Relaxed surfaces of NiB4O7 (P6522)

Miller indices refer to the conventional cell with roughly a = 4.3 Å, c = 34.9 Å. A slab's termination, or an adsorbate's site, needn't be the most stable one. Unless it was free, the lattice is the bulk crystal's, which may come from another functional.

A (0001) slab (48 B, 12 Ni and 84 O atoms), relaxed in r2SCAN+U with the first 104 atoms held:
144
Lattice="4.2591 0 0 0 7.3769 0 0 0 47.7014" pbc="T T F"
B 3.898 2.927 11.429
B 1.769 6.615 11.429
O 2.285 0.686 11.625
O 0.155 4.374 11.625
O 3.711 2.321 12.807
O 1.581 6.01 12.807
B 2.715 1.151 13.003
B 0.586 4.84 13.003
O 3.398 0.068 13.637
O 1.269 3.756 13.637
O 1.553 1.463 13.79
B 0.59 2.514 13.828
O 3.683 5.151 13.79
B 2.719 6.202 13.828
Ni 0.552 0.318 15.125
O 4.132 2.386 15.125
Ni 2.681 4.007 15.125
O 2.002 6.074 15.125
B 0.342 2.942 16.421
B 2.472 6.631 16.421
O 2.043 0.614 16.459
O 4.173 4.302 16.459
O 1.758 2.909 16.613
O 3.887 6.598 16.613
B 2.354 1.776 17.246
B 0.225 5.464 17.246
O 3.866 2.053 17.442
O 1.736 5.741 17.442
O 1.736 1.636 18.625
O 3.866 5.324 18.625
B 0.225 1.913 18.821
B 2.354 5.601 18.821
O 3.887 0.779 19.454
O 1.758 4.468 19.454
B 2.472 0.746 19.646
O 4.173 3.075 19.608
B 0.342 4.435 19.646
O 2.043 6.763 19.608
O 2.002 1.303 20.942
Ni 2.681 3.37 20.942
O 4.132 4.991 20.942
Ni 0.552 7.058 20.942
B 2.719 1.175 22.239
B 0.59 4.863 22.239
O 3.683 2.226 22.276
O 1.553 5.914 22.276
O 1.269 3.621 22.43
O 3.398 7.309 22.43
B 0.586 2.537 23.063
B 2.715 6.226 23.063
O 1.581 1.367 23.26
O 3.711 5.055 23.26
O 0.155 3.003 24.442
O 2.285 6.691 24.442
B 1.769 0.761 24.638
B 3.898 4.45 24.638
O 0.489 0.712 25.271
O 2.618 4.4 25.271
O 2.62 1.612 25.425
O 0.49 5.301 25.425
B 4.012 1.921 25.463
B 1.882 5.609 25.463
O 0 2.606 26.759
Ni 2.13 3.052 26.759
O 2.13 6.294 26.759
Ni 0 6.74 26.759
O 1.639 1.612 28.094
B 0.247 1.921 28.056
O 3.769 5.301 28.094
B 2.377 5.609 28.056
O 3.77 0.712 28.247
O 1.641 4.4 28.247
B 2.49 0.761 28.881
B 0.361 4.45 28.881
O 4.104 3.003 29.077
O 1.974 6.691 29.077
O 2.678 1.367 30.259
O 0.549 5.055 30.259
B 3.673 2.537 30.455
B 1.544 6.226 30.455
O 2.99 3.621 31.089
O 0.861 7.309 31.089
O 0.577 2.226 31.242
O 2.706 5.914 31.242
B 1.54 1.175 31.28
B 3.669 4.863 31.28
O 2.257 1.303 32.577
Ni 1.578 3.37 32.577
O 0.127 4.991 32.577
Ni 3.707 7.058 32.577
B 1.787 0.746 33.873
O 0.086 3.075 33.911
B 3.917 4.435 33.873
O 2.216 6.763 33.911
O 0.372 0.779 34.065
O 2.502 4.468 34.065
B 4.034 1.913 34.698
B 1.905 5.601 34.698
O 2.523 1.636 34.894
O 0.393 5.324 34.894
O 0.393 2.053 36.076
O 2.523 5.741 36.076
B 1.905 1.776 36.273
B 4.034 5.464 36.273
O 1.904 0.559 7.094
O 4.033 4.248 7.094
B 0.241 3.043 7.511
B 2.371 6.732 7.511
O 3.745 1.946 7.816
O 1.593 2.902 7.809
O 1.615 5.634 7.816
O 3.722 6.59 7.809
B 2.308 1.658 7.924
B 0.178 5.346 7.924
Ni 4.256 0.619 9.288
O 2.16 1.074 9.335
Ni 2.127 4.307 9.288
O 0.031 4.763 9.335
B 1.886 1.765 10.601
O 0.486 2.08 10.618
B 4.015 5.453 10.601
O 2.615 5.768 10.618
O 2.614 2.982 10.8
O 0.485 6.67 10.8
O 2.499 2.915 36.902
O 0.37 6.603 36.902
O 2.215 0.618 37.083
B 3.918 2.937 37.1
O 0.085 4.307 37.083
B 1.788 6.626 37.1
Ni 3.72 0.314 38.413
O 0.122 2.355 38.367
Ni 1.59 4.003 38.413
O 2.252 6.043 38.367
B 3.799 2.52 39.778
B 1.669 6.208 39.778
O 0.949 0.072 39.891
O 2.83 1.42 39.883
O 3.079 3.761 39.891
O 0.7 5.108 39.883
B 1.502 1.313 40.189
B 3.631 5.002 40.19
O 0.692 2.319 40.609
O 2.821 6.008 40.609

A (0001) slab (48 B, 12 Ni and 84 O atoms), relaxed in r2SCAN+U:
144
Lattice="4.2591 0 0 0 7.3769 0 0 0 48.8836" pbc="T T F"
O 4.143 5.242 6.888
Ni 1.393 4.398 7.659
B 3.715 6.056 7.85
O 2.329 6.076 8.114
O 0.479 2.17 8.204
O 2.591 2.979 8.529
B 1.728 1.931 8.637
O 0.193 6.87 8.685
B 3.909 2.938 9.141
B 1.511 6.74 9.095
O 2.135 0.791 9.344
O 0.231 4.239 9.346
O 1.565 5.986 10.439
O 3.757 2.249 10.491
B 0.577 4.788 10.654
B 2.743 1.148 10.75
O 3.398 0.029 11.298
O 1.274 3.745 11.386
O 3.657 5.107 11.431
B 2.706 6.164 11.457
O 1.597 1.46 11.553
B 0.614 2.499 11.565
Ni 0.557 0.274 12.813
O 4.121 2.348 12.823
Ni 2.686 4.001 12.82
O 1.995 6.053 12.784
B 0.338 2.907 14.118
O 4.171 4.268 14.146
B 2.47 6.598 14.091
O 2.04 0.578 14.152
O 1.753 2.876 14.306
O 3.885 6.56 14.285
B 2.35 1.743 14.936
B 0.225 5.432 14.926
O 3.862 2.02 15.135
O 1.736 5.705 15.116
O 1.733 1.604 16.315
O 3.865 5.295 16.305
B 0.222 1.88 16.511
B 2.353 5.569 16.499
O 3.883 0.748 17.145
O 1.755 4.437 17.135
B 2.467 0.714 17.331
O 4.171 3.045 17.295
B 0.34 4.406 17.328
O 2.039 6.731 17.286
O 1.995 1.269 18.628
Ni 2.682 3.336 18.625
O 4.127 4.963 18.624
Ni 0.553 7.023 18.626
B 2.715 1.141 19.923
B 0.586 4.831 19.922
O 3.678 2.193 19.96
O 1.551 5.88 19.959
O 1.264 3.587 20.111
O 3.395 7.276 20.114
B 0.582 2.504 20.746
B 2.713 6.193 20.747
O 1.577 1.334 20.944
O 3.708 5.022 20.943
O 0.152 2.97 22.125
O 2.281 6.658 22.125
B 1.765 0.728 22.322
B 3.895 4.417 22.321
O 0.486 0.679 22.955
O 2.615 4.367 22.954
O 2.617 1.579 23.109
B 4.009 1.888 23.146
O 0.487 5.268 23.108
B 1.879 5.577 23.146
O 4.256 2.573 24.442
Ni 2.126 3.019 24.442
O 2.126 6.261 24.442
Ni 4.256 6.707 24.443
B 0.244 1.888 25.739
B 2.373 5.577 25.739
O 1.636 1.579 25.776
O 3.765 5.268 25.776
O 3.767 0.679 25.93
O 1.637 4.367 25.93
B 2.487 0.728 26.564
B 0.358 4.417 26.563
O 4.101 2.97 26.76
O 1.971 6.658 26.76
O 2.674 1.334 27.942
O 0.546 5.023 27.941
B 3.669 2.504 28.138
B 1.541 6.193 28.139
O 2.987 3.588 28.771
O 0.859 7.276 28.774
O 0.572 2.192 28.925
O 2.704 5.881 28.925
B 1.537 1.142 28.963
B 3.667 4.83 28.962
O 2.255 1.275 30.26
Ni 1.57 3.335 30.259
O 0.128 4.957 30.257
Ni 3.7 7.025 30.259
B 1.783 0.717 31.557
O 0.084 3.043 31.599
B 3.915 4.402 31.554
O 2.211 6.734 31.59
O 0.368 0.749 31.75
O 2.499 4.437 31.74
B 4.029 1.881 32.386
B 1.901 5.569 32.374
O 2.517 1.607 32.579
O 0.39 5.293 32.57
O 2.52 5.708 33.75
O 0.387 2.017 33.769
B 4.032 5.432 33.948
B 1.898 1.744 33.959
O 2.497 2.872 34.6
O 0.37 6.565 34.579
O 2.211 0.58 34.739
O 0.083 4.267 34.733
B 3.912 2.91 34.794
B 1.785 6.596 34.767
Ni 3.696 0.313 36.065
O 0.128 2.365 36.1
Ni 1.566 3.963 36.072
O 2.261 6.036 36.062
O 0.526 5.149 37.332
B 1.509 6.188 37.32
B 3.676 2.476 37.427
O 0.849 0.056 37.499
O 2.725 1.419 37.454
O 2.984 3.718 37.587
B 3.639 4.837 38.135
B 1.546 1.1 38.23
O 0.558 2.297 38.446
O 2.625 5.938 38.394
O 1.892 0.551 39.539
O 4.246 4.479 39.541
B 2.473 6.627 39.744
B 0.612 3.052 39.79
O 1.93 3.182 40.2
B 0.395 5.619 40.248
O 3.791 6.668 40.356
O 1.644 5.859 40.68
O 4.053 2.388 40.77
B 2.667 2.368 41.034
Ni 0.729 0.71 41.226
O 2.239 1.554 41.996
